Relaxed structures from a DFT study of one HF molecule in amorphous silicon oxycarbide with 9% C and no H (modelled as Si42C10O64)

They can include metastable forms, forms that only their symmetry keeps from distorting, and reference structures, such as a clean host or a free molecule. Many lattices were held, and may come from another functional. Learned potentials proposed many of the starting structures, and made any amorphous part.

A cell of the film with one added HF (10 C, 1 F, 1 H, 64 O and 42 Si atoms), relaxed in r2SCAN+rVV10:
118
Lattice="11.7218 -0.2661 -0.0354 -0.2665 11.6506 -0.3247 -0.0356 -0.3248 11.7668" pbc="T T T"
Si 9.349 10.251 -0.11
O 9.808 6.552 0.352
O 7.274 6.346 0.957
Si 1.51 8.659 0.959
Si 8.961 3.236 1.127
O 10.168 2.15 1.195
O 1.423 10.211 1.382
Si 6.439 1.58 1.512
O 2.937 8.048 1.496
O 9.263 10.098 1.507
Si 1.712 0.15 1.55
Si 8.826 6.284 1.638
O 0.253 7.943 1.693
O 7.606 2.64 1.756
H 5.842 6.273 1.93
O 6.937 0.152 2.067
O 0.384 0.866 2.123
F 4.937 6.062 2.136
O 2.929 0.821 2.31
Si 11.16 1.823 2.407
O 5.166 2.034 2.388
C 9.211 4.604 2.428
O 0.11 3.547 2.821
C 9.259 7.556 2.905
Si 8.69 9.426 2.881
Si 11.141 7.444 3.032
O 7.055 9.675 3.002
Si 3.33 8.015 3.076
Si 6.257 11.096 3.148
Si 4.157 1.124 3.281
O 4.637 11.34 3.267
Si 10.882 4.463 3.425
O 11.539 5.933 3.544
O 10.145 1.373 3.581
O 4.792 8.457 3.637
O 2.449 9.195 3.698
O 2.868 6.642 3.793
O 6.861 7.061 3.902
O 9.244 10.292 4.146
Si 8.483 4.003 4.183
O -0.107 8.804 4.152
O 1.128 11.233 4.279
O 7.624 2.634 4.362
Si 8.387 6.861 4.45
O 3.709 1.992 4.585
Si 1.213 9.634 4.565
O 7.025 0.157 4.848
Si 5.714 7.798 4.79
C 10.171 3.767 4.998
Si 10.449 1.981 5.063
O 0.295 1.875 5.345
O 2.822 4.536 5.257
Si 3.1 6.137 5.318
O 5.333 3.927 5.354
Si 7.589 1.497 5.541
C 8.012 5.295 5.488
O 9.004 7.938 5.481
Si 3.838 3.294 5.552
Si 9.399 10.915 5.642
Si 0.76 0.408 5.824
C 4.846 6.624 5.893
O 6.548 8.728 5.884
O 10.978 10.872 5.996
Si 6.086 5.191 6.086
O 1.484 9.46 6.139
C 9.275 1.066 6.164
O 2.047 6.914 6.326
Si 9.561 4.548 6.572
Si 8.031 8.586 6.591
O 6.675 2.089 6.755
O 8.598 10.076 6.805
O 1.726 0.606 7.084
O 3.526 2.886 7.091
Si 2.027 8.347 7.15
O 10.854 5.264 7.361
O 3.597 8.653 7.523
Si 4.589 7.373 7.592
O 8.229 7.479 7.778
Si 9.683 1.656 7.868
C 6.256 4.876 7.927
Si 7.035 3.155 7.953
C 8.892 3.381 7.964
O 1.34 4.093 8.037
O 11.318 1.58 8.065
Si 2.679 3.244 8.437
O 3.777 6.226 8.435
Si 0.975 1.019 8.457
Si 7.201 6.447 8.547
O 5.944 7.56 8.486
O 1.106 8.448 8.471
Si 0.145 5.026 8.611
O 0.431 11.329 8.999
O 9.071 0.765 9.091
Si 4.757 5.147 9.141
O 2.063 1.957 9.204
O 6.46 2.416 9.291
O 1.001 6.119 9.427
O 3.769 3.906 9.456
Si 9.208 4.052 9.707
O 10.841 4.195 9.735
Si 0.613 7.635 9.779
O 10.717 7.373 9.898
C 8.183 5.779 10.015
O 5.395 5.869 10.493
Si 9.458 1.001 10.673
Si 9.381 7.038 10.742
O 11.081 0.945 10.804
Si 6.865 2.5 10.847
Si 0.291 -0.116 10.873
C 8.712 2.721 11.011
O 1.351 8.141 11.125
O 8.719 8.516 11.059
Si 6.778 5.416 11.245
O 10.873 10.051 11.159
O 8.875 -0.339 11.46
O 6.362 3.878 11.535
O 1.646 0.117 11.722
O 6.181 1.269 11.663

A cell of the film with one added HF (10 C, 1 F, 1 H, 64 O and 42 Si atoms), relaxed in r2SCAN+rVV10:
118
Lattice="11.7218 -0.2661 -0.0354 -0.2665 11.6506 -0.3247 -0.0356 -0.3248 11.7668" pbc="T T T"
Si 9.339 10.24 -0.12
O 9.819 6.557 0.363
O 7.285 6.345 0.944
Si 1.514 8.667 0.967
Si 8.978 3.232 1.122
O 10.219 2.18 1.166
O 1.459 10.222 1.387
Si 1.725 0.162 1.547
Si 6.454 1.557 1.506
O 2.942 8.051 1.512
O 9.244 10.091 1.495
Si 8.805 6.285 1.631
O 0.253 7.973 1.712
O 7.653 2.576 1.754
O 6.915 0.112 2.048
O 0.404 0.877 2.136
O 2.949 0.846 2.288
Si 11.182 1.844 2.4
O 5.198 2.033 2.4
C 9.209 4.602 2.425
O 0.127 3.566 2.828
C 9.244 7.554 2.908
Si 8.679 9.418 2.872
Si 11.122 7.456 3.037
O 7.047 9.664 3.018
Si 3.321 8.026 3.094
Si 6.246 11.083 3.144
Si 4.168 1.129 3.277
O 4.625 11.334 3.27
Si 10.882 4.475 3.421
O 11.54 5.947 3.54
O 10.148 1.399 3.561
O 4.788 8.462 3.634
O 2.97 6.587 3.744
O 2.407 9.141 3.752
O 6.839 7.059 3.92
O 9.253 10.306 4.113
Si 8.485 4.014 4.179
O -0.145 8.817 4.171
O 1.149 11.231 4.278
O 7.622 2.647 4.359
Si 8.368 6.873 4.458
O 3.714 1.997 4.58
Si 1.175 9.635 4.596
O 7.022 0.167 4.829
Si 5.71 7.817 4.804
Si 10.45 1.995 5.049
C 10.174 3.779 4.996
O 0.299 1.888 5.325
O 2.826 4.535 5.263
Si 3.124 6.132 5.307
O 5.335 3.933 5.354
Si 7.587 1.503 5.527
C 8.014 5.299 5.492
O 8.959 7.964 5.484
Si 3.843 3.293 5.555
Si 9.414 10.922 5.605
Si 0.773 0.427 5.807
C 4.852 6.63 5.903
O 6.521 8.764 5.899
O 10.991 10.886 5.964
C 9.277 1.07 6.144
Si 6.092 5.196 6.091
O 1.45 9.471 6.17
O 2.05 6.935 6.269
Si 9.56 4.551 6.574
Si 8.003 8.619 6.614
O 6.677 2.082 6.752
O 8.628 10.096 6.777
O 1.726 0.621 7.076
O 3.526 2.88 7.092
Si 2.022 8.341 7.146
O 10.852 5.261 7.372
O 3.589 8.647 7.522
Si 4.585 7.371 7.603
O 8.216 7.494 7.782
Si 9.673 1.649 7.853
C 6.255 4.871 7.929
Si 7.03 3.152 7.95
C 8.889 3.371 7.963
O 1.335 4.084 8.032
O 11.302 1.558 8.068
Si 2.676 3.239 8.436
O 3.764 6.216 8.432
Si 0.972 1.012 8.454
O 5.93 7.537 8.505
O 1.109 8.412 8.474
Si 0.142 5.015 8.619
Si 7.202 6.45 8.554
H 7.583 10.974 8.669
F 6.966 10.272 8.815
O 0.438 11.314 8.99
O 9.042 0.732 9.08
Si 4.754 5.144 9.142
O 2.053 1.955 9.204
O 6.461 2.408 9.289
O 3.765 3.899 9.455
O 1.002 6.094 9.451
Si 9.201 4.051 9.705
O 10.836 4.178 9.737
Si 0.616 7.613 9.79
O 10.722 7.359 9.903
C 8.183 5.768 10.015
O 5.385 5.849 10.504
Si 9.458 1.002 10.675
Si 9.381 7.026 10.747
O 11.078 0.935 10.771
Si 6.86 2.497 10.848
Si 0.289 -0.126 10.863
C 8.709 2.713 11.004
O 8.721 8.507 11.048
O 1.354 8.132 11.135
O 10.868 10.049 11.157
Si 6.773 5.415 11.265
O 8.878 -0.336 11.459
O 6.364 3.868 11.549
O 1.636 0.119 11.718
O 6.179 1.264 11.661

A cell of the film with one added HF (10 C, 1 F, 1 H, 64 O and 42 Si atoms), relaxed in r2SCAN+rVV10:
118
Lattice="11.7218 -0.2661 -0.0354 -0.2665 11.6506 -0.3247 -0.0356 -0.3248 11.7668" pbc="T T T"
Si 9.327 10.237 -0.113
F 1.675 3.259 0.123
O 9.821 6.563 0.362
O 7.287 6.356 0.944
Si 1.509 8.674 0.973
Si 9.006 3.228 1.117
O 10.277 2.22 1.153
O 1.463 10.23 1.389
Si 1.746 0.171 1.527
Si 6.475 1.549 1.513
O 2.936 8.055 1.519
O 9.231 10.09 1.501
Si 8.809 6.288 1.63
O 0.248 7.985 1.724
O 7.704 2.533 1.756
O 6.905 0.09 2.044
O 0.443 0.899 2.13
O 2.993 0.843 2.24
Si 11.232 1.877 2.389
O 5.234 2.041 2.421
C 9.212 4.606 2.425
O 0.156 3.593 2.857
C 9.242 7.558 2.908
Si 8.675 9.42 2.884
Si 11.119 7.466 3.048
O 7.043 9.661 3.034
Si 3.312 8.029 3.1
Si 6.241 11.081 3.15
Si 4.179 1.137 3.266
O 4.622 11.338 3.281
Si 10.888 4.485 3.431
O 10.182 1.412 3.539
O 11.533 5.963 3.562
O 4.784 8.457 3.634
O 2.956 6.594 3.755
O 2.407 9.151 3.76
O 6.837 7.052 3.914
O 9.246 10.301 4.134
Si 8.485 4.011 4.175
O -0.148 8.83 4.18
O 1.147 11.241 4.299
O 7.618 2.647 4.359
Si 8.368 6.861 4.448
O 3.697 2.002 4.563
Si 1.175 9.644 4.606
O 7.019 0.17 4.832
Si 5.709 7.808 4.798
Si 10.452 1.995 5.038
C 10.168 3.78 4.997
O 0.298 1.893 5.344
O 2.816 4.539 5.275
Si 3.116 6.135 5.314
O 5.323 3.928 5.359
Si 7.585 1.506 5.53
Si 3.829 3.289 5.549
C 8.006 5.296 5.489
O 8.982 7.943 5.477
Si 9.4 10.923 5.628
Si 0.765 0.433 5.827
C 4.848 6.628 5.903
O 6.532 8.745 5.893
O 10.981 10.89 5.988
C 9.277 1.074 6.139
Si 6.087 5.191 6.089
O 1.454 9.477 6.179
O 2.048 6.938 6.285
Si 9.554 4.552 6.571
Si 8.021 8.597 6.592
O 6.674 2.085 6.756
O 8.601 10.085 6.794
O 1.722 0.638 7.098
O 3.505 2.859 7.084
Si 2.022 8.346 7.157
O 10.847 5.267 7.365
O 3.593 8.648 7.53
Si 4.585 7.368 7.604
O 8.214 7.491 7.781
Si 9.668 1.658 7.851
C 6.25 4.873 7.927
Si 7.03 3.154 7.954
C 8.885 3.381 7.96
O 1.327 4.087 8.025
O 11.302 1.579 8.067
Si 2.666 3.246 8.423
O 3.768 6.215 8.438
Si 0.948 1.016 8.467
O 5.934 7.551 8.507
O 1.113 8.425 8.487
Si 0.135 5.022 8.614
Si 7.2 6.445 8.555
O 0.426 11.307 8.984
O 9.05 0.759 9.069
Si 4.755 5.136 9.143
O 2.028 1.975 9.241
O 6.452 2.429 9.301
O 3.758 3.891 9.444
O 1.001 6.101 9.437
Si 9.202 4.046 9.706
O 10.836 4.182 9.732
Si 0.612 7.616 9.795
O 10.717 7.363 9.901
C 8.18 5.767 10.016
O 5.387 5.836 10.504
Si 9.446 0.988 10.65
Si 9.377 7.026 10.746
O 11.069 0.906 10.77
Si 0.272 -0.157 10.861
Si 6.867 2.501 10.857
C 8.714 2.709 11.004
O 8.705 8.506 11.045
H 1.844 2.482 11.089
O 1.346 8.131 11.142
O 10.859 10.024 11.166
Si 6.776 5.412 11.272
O 8.867 -0.345 11.453
O 6.374 3.867 11.574
O 1.64 0.081 11.687
O 6.183 1.268 11.67

A cell of the film with one added HF (10 C, 1 F, 1 H, 64 O and 42 Si atoms), relaxed in r2SCAN+rVV10:
118
Lattice="11.7218 -0.2661 -0.0354 -0.2665 11.6506 -0.3247 -0.0356 -0.3248 11.7668" pbc="T T T"
Si 9.351 10.273 -0.121
O 9.814 6.579 0.344
O 7.279 6.375 0.948
Si 1.516 8.686 0.951
Si 8.985 3.253 1.112
O 10.221 2.202 1.168
O 1.443 10.241 1.367
Si 1.728 0.181 1.536
Si 6.458 1.587 1.5
O 2.939 8.065 1.489
O 9.26 10.119 1.495
Si 8.831 6.308 1.629
O 7.654 2.611 1.747
O 0.253 7.981 1.688
H 5.844 6.292 1.93
O 6.926 0.144 2.043
O 0.409 0.899 2.125
F 4.944 6.071 2.143
O 2.956 0.854 2.279
Si 11.186 1.861 2.397
O 5.198 2.057 2.389
C 9.215 4.626 2.416
O 0.132 3.583 2.825
C 9.261 7.58 2.897
Si 8.691 9.448 2.871
Si 11.142 7.474 3.026
O 7.057 9.69 3.002
Si 3.329 8.036 3.07
Si 6.255 11.11 3.137
Si 4.172 1.151 3.267
O 4.636 11.361 3.264
Si 10.889 4.491 3.418
O 11.541 5.964 3.535
O 10.151 1.411 3.555
O 4.791 8.48 3.631
O 2.445 9.216 3.686
O 2.868 6.665 3.788
O 6.862 7.085 3.895
O 9.249 10.318 4.131
Si 8.488 4.029 4.171
O -0.108 8.831 4.151
O 1.133 11.256 4.269
O 7.625 2.663 4.353
Si 8.389 6.886 4.442
O 3.712 2.019 4.567
Si 1.215 9.659 4.559
O 7.029 0.185 4.828
Si 5.715 7.822 4.783
Si 10.451 2.006 5.045
C 10.174 3.793 4.988
O 0.296 1.898 5.328
O 5.337 3.95 5.345
O 2.824 4.56 5.252
Si 3.102 6.16 5.313
Si 7.591 1.522 5.527
Si 3.841 3.317 5.54
C 8.016 5.32 5.478
O 9.004 7.965 5.471
Si 9.403 10.939 5.628
Si 0.763 0.434 5.811
C 4.849 6.648 5.886
O 6.547 8.753 5.878
O 10.982 10.896 5.983
C 9.279 1.09 6.145
Si 6.09 5.215 6.076
O 1.493 9.484 6.131
O 2.05 6.937 6.322
Si 9.565 4.573 6.562
Si 8.033 8.613 6.583
O 6.68 2.109 6.747
O 8.6 10.103 6.792
O 1.729 0.63 7.071
O 3.529 2.903 7.078
Si 2.031 8.371 7.144
O 10.859 5.287 7.35
O 3.602 8.675 7.52
Si 4.592 7.394 7.587
O 8.232 7.505 7.769
Si 9.686 1.679 7.851
Si 7.04 3.179 7.942
C 6.261 4.899 7.915
C 8.897 3.404 7.952
O 1.346 4.114 8.025
O 11.32 1.598 8.051
Si 0.977 1.039 8.445
Si 2.683 3.263 8.425
O 3.781 6.245 8.429
Si 7.206 6.47 8.538
O 5.947 7.581 8.483
O 1.109 8.474 8.464
Si 0.152 5.049 8.599
O 0.437 11.345 8.985
O 9.068 0.786 9.072
Si 4.763 5.164 9.13
O 2.065 1.978 9.193
O 6.463 2.45 9.286
O 3.774 3.922 9.443
O 1.007 6.142 9.415
Si 9.215 4.073 9.696
O 10.848 4.218 9.723
Si 0.619 7.656 9.771
O 10.723 7.394 9.888
C 8.188 5.8 10.006
O 5.401 5.877 10.486
Si 9.46 1.021 10.652
Si 9.385 7.06 10.731
O 11.082 0.962 10.778
Si 6.873 2.524 10.841
Si 0.294 -0.096 10.858
C 8.72 2.74 10.997
O 8.723 8.539 11.045
O 1.355 8.162 11.118
Si 6.786 5.436 11.24
O 10.877 10.074 11.151
O 8.879 -0.315 11.449
O 6.381 3.898 11.547
O 1.646 0.146 11.707
O 6.188 1.292 11.654

A cell of the film with one added HF (10 C, 1 F, 1 H, 64 O and 42 Si atoms), relaxed in r2SCAN+rVV10:
118
Lattice="11.7218 -0.2661 -0.0354 -0.2665 11.6506 -0.3247 -0.0356 -0.3248 11.7668" pbc="T T T"
Si 9.333 10.233 -0.101
O 9.808 6.531 0.365
F 5.74 8.659 0.689
O 7.267 6.392 0.952
Si 1.497 8.658 0.972
Si 8.99 3.211 1.128
H 6.246 7.988 1.111
O 10.255 2.194 1.172
O 1.455 10.211 1.4
Si 6.468 1.526 1.522
O 2.904 8.016 1.527
O 9.239 10.085 1.516
Si 1.729 0.151 1.556
Si 8.807 6.276 1.642
O 0.223 7.973 1.707
O 7.689 2.518 1.772
O 6.909 0.073 2.058
O 0.418 0.873 2.159
O 2.963 0.832 2.284
Si 11.195 1.839 2.416
O 5.218 2.012 2.423
C 9.194 4.591 2.433
O 0.134 3.562 2.856
C 9.241 7.546 2.914
Si 8.687 9.417 2.9
Si 11.117 7.444 3.042
Si 3.307 8.014 3.098
O 7.057 9.645 3.067
Si 6.238 11.058 3.158
Si 4.174 1.111 3.285
O 4.618 11.312 3.288
Si 10.876 4.463 3.436
O 11.533 5.936 3.544
O 10.142 1.393 3.561
O 4.786 8.429 3.624
O 2.949 6.58 3.76
O 2.42 9.145 3.768
O 6.835 7.033 3.909
O 9.261 10.294 4.147
Si 8.475 3.997 4.189
O -0.14 8.795 4.179
O 1.119 11.215 4.294
O 7.608 2.635 4.378
Si 8.366 6.849 4.455
O 3.709 1.982 4.583
Si 1.175 9.621 4.604
O 7.009 0.157 4.841
Si 5.704 7.788 4.798
C 10.162 3.764 5.006
Si 10.436 1.976 5.056
O 0.281 1.865 5.34
O 2.818 4.52 5.269
Si 3.113 6.117 5.317
O 5.327 3.918 5.36
Si 7.573 1.489 5.546
C 8.006 5.288 5.498
O 8.976 7.936 5.479
Si 3.835 3.276 5.56
Si 9.392 10.91 5.646
Si 0.75 0.405 5.83
C 4.845 6.614 5.906
O 6.526 8.725 5.893
O 10.97 10.869 6.01
Si 6.085 5.181 6.094
C 9.265 1.06 6.158
O 1.446 9.456 6.178
O 2.044 6.918 6.288
Si 9.554 4.54 6.582
Si 8.012 8.583 6.598
O 6.666 2.071 6.774
O 8.584 10.072 6.805
O 1.717 0.602 7.089
O 3.518 2.861 7.096
Si 2.018 8.328 7.156
O 10.85 5.251 7.374
O 3.588 8.636 7.527
Si 4.582 7.358 7.607
O 8.212 7.475 7.783
Si 9.671 1.644 7.866
C 6.249 4.865 7.93
Si 7.027 3.146 7.965
C 8.884 3.369 7.97
O 1.332 4.075 8.036
O 11.304 1.559 8.068
Si 2.668 3.221 8.44
O 3.766 6.205 8.439
Si 0.962 0.999 8.466
O 5.931 7.542 8.508
O 1.106 8.406 8.483
Si 0.14 5.005 8.623
Si 7.193 6.436 8.56
O 0.428 11.302 9.003
O 9.048 0.749 9.082
Si 4.749 5.122 9.14
O 2.048 1.94 9.213
O 6.446 2.441 9.321
O 3.758 3.882 9.456
O 0.999 6.086 9.452
Si 9.201 4.034 9.715
O 10.835 4.17 9.743
Si 0.612 7.604 9.796
O 10.716 7.346 9.908
C 8.177 5.76 10.023
O 5.385 5.813 10.503
Si 9.444 0.979 10.662
O 11.066 0.917 10.784
Si 9.378 7.016 10.754
Si 0.279 -0.139 10.877
Si 6.865 2.498 10.876
C 8.712 2.699 11.016
O 1.344 8.126 11.14
O 8.721 8.495 11.066
O 10.864 10.036 11.179
Si 6.773 5.409 11.268
O 8.866 -0.353 11.465
O 6.396 3.868 11.612
O 1.63 0.108 11.727
O 6.179 1.262 11.68
